Relaxed structures: Ge0.875Sn0.125/Si0.90625Sn0.09375 on Ge0.9Sn0.1(110)

Each layer is strained to the substrate's lattice, and an alloy is one quasirandom cell.

Bulk Si0.90625Sn0.09375, strained in its (110) plane (29 Si and 3 Sn atoms), relaxed in r2SCAN+rVV10:
32
Lattice="8.1162 0 0 0 11.478 0 0 0 7.7073" pbc="T T T"
Si 4.076 0.013 0.984
Si 8.11 0.036 1.008
Si 2.011 4.292 0.983
Si 6.096 4.261 1.002
Si 8.113 5.67 0.989
Si 6.117 10.06 0.998
Si 4.05 5.572 1.088
Si 2.018 10.185 1.088
Si 6.083 8.483 2.79
Si 0.001 1.512 2.87
Si 4.058 1.501 2.871
Si 6.104 2.827 2.889
Si 2.009 2.858 2.868
Si 4.04 7.141 2.867
Si 0.01 7.163 2.872
Si 2.027 8.616 2.883
Si 4.068 5.597 4.687
Si 2.015 10.201 4.683
Si 0.1 0.142 4.778
Si 3.963 0.116 4.798
Si 2.011 4.285 4.796
Si 6.095 4.264 4.775
Si 8.091 5.695 4.795
Sn 6.109 10.095 4.799
Si 6.085 2.856 6.743
Sn 1.917 8.687 6.736
Si 0.022 1.479 6.764
Si 4.036 1.478 6.763
Si 2.028 2.882 6.766
Sn 4.151 7.082 6.757
Si 8.03 7.06 6.766
Si 6.217 8.584 6.861

A superlattice of the two layers (56 Ge, 58 Si and 14 Sn atoms), relaxed in r2SCAN:
128
Lattice="8.1162 0 0 0 11.478 0 0 0 31.7702" pbc="T T T"
Ge 4.096 0.025 0.967
Ge 8.093 0.083 1.026
Ge 6.104 4.215 1.011
Ge 2.004 4.262 0.997
Ge 8.087 5.702 0.985
Ge 6.125 10.048 0.994
Ge 2.013 10.161 1.128
Ge 4.074 5.595 1.18
Ge 2.027 2.754 2.917
Ge 4.102 1.447 2.981
Ge 8.075 7.178 2.971
Ge 2.029 8.542 2.989
Ge 6.086 8.669 3.021
Ge 8.076 1.45 3.068
Ge 6.089 2.889 3.067
Ge 4.097 7.173 3.079
Ge 8.049 5.719 4.949
Sn 2.051 4.238 5.04
Ge 6.067 10.16 4.988
Ge 4.119 0.139 5.056
Ge 8.057 0.086 5.109
Ge 6.062 4.307 5.098
Ge 4.117 5.813 5.137
Sn 2.054 10.041 5.121
Sn 6.014 8.723 7.147
Ge 4.088 1.44 7.177
Ge 8.086 1.433 7.19
Ge 2.026 2.804 7.231
Ge 6.09 2.902 7.173
Sn 0.06 7.084 7.151
Ge 4.022 7.098 7.225
Ge 2.128 8.603 7.275
Ge 0 0.01 9.229
Ge 4.066 0.028 9.235
Ge 2.041 4.25 9.233
Ge 6.074 4.272 9.227
Ge 4.063 5.69 9.237
Ge 2.047 10.057 9.238
Ge 8.112 5.623 9.289
Ge 6.08 10.136 9.294
Ge 4.069 1.459 11.225
Ge 8.104 1.459 11.228
Ge 2.04 2.788 11.173
Ge 6.071 2.877 11.243
Ge 4.085 7.169 11.224
Ge 8.086 7.162 11.21
Ge 2.029 8.536 11.175
Ge 6.084 8.64 11.219
Ge 8.035 5.731 13.203
Ge 6.075 10.154 13.171
Ge 4.124 0.132 13.278
Ge 8.051 0.108 13.286
Sn 2.038 4.248 13.302
Ge 6.065 4.285 13.292
Ge 4.122 5.802 13.284
Sn 2.044 10.05 13.298
Ge 4.099 1.412 15.416
Ge 8.074 1.405 15.404
Ge 6.089 2.92 15.397
Sn 0.04 7.091 15.408
Ge 4.03 7.093 15.377
Sn 6.005 8.767 15.357
Ge 2.025 2.787 15.482
Ge 2.125 8.613 15.462
Si 4.038 5.669 17.324
Si 4.054 0.001 17.422
Si 2.045 4.281 17.392
Si 6.071 4.32 17.387
Si 2.053 10.074 17.37
Si 0.01 11.443 17.38
Si 0.019 5.58 17.473
Si 6.073 10.161 17.481
Si 0.026 1.515 19.196
Si 6.087 2.818 19.225
Si 4.035 7.148 19.189
Si 6.085 8.464 19.151
Si 2.027 8.597 19.235
Si 4.034 1.509 19.265
Si 2.029 2.869 19.27
Si 0.017 7.15 19.267
Si 4.073 5.583 21.008
Si 2.007 10.207 21.02
Si 0.096 0.153 21.119
Si 6.099 4.247 21.125
Si 3.964 0.103 21.167
Si 2.007 4.295 21.177
Si 8.084 5.694 21.18
Sn 6.114 10.086 21.158
Si 0.021 1.479 23.114
Si 4.035 1.472 23.124
Si 2.029 2.88 23.129
Si 6.082 2.851 23.097
Sn 4.152 7.08 23.084
Si 8.024 7.058 23.139
Sn 1.913 8.683 23.074
Si 6.218 8.583 23.226
Si 4.073 0.009 25.046
Si 2.011 4.29 25.045
Si 8.109 0.033 25.063
Si 6.093 4.261 25.059
Si 4.049 5.576 25.139
Si 8.112 5.666 25.057
Si 6.114 10.062 25.065
Si 2.017 10.18 25.14
Si 4.056 1.498 26.924
Si 8.115 1.509 26.925
Si 6.1 2.825 26.941
Si 2.009 2.853 26.92
Si 4.042 7.145 26.929
Si 0.007 7.164 26.928
Si 6.083 8.486 26.857
Si 2.025 8.613 26.939
Si 2.013 10.204 28.735
Si 0.1 0.137 28.832
Si 3.959 0.11 28.844
Si 2.011 4.293 28.829
Si 6.092 4.268 28.823
Si 4.066 5.596 28.753
Si 8.091 5.686 28.83
Sn 6.105 10.095 28.872
Si 0.03 1.51 30.79
Si 4.029 1.501 30.777
Si 6.084 2.832 30.761
Si 2.031 2.89 30.774
Sn 4.136 7.081 30.837
Si 8.033 7.065 30.774
Sn 1.91 8.681 30.782
Si 6.216 8.541 30.903
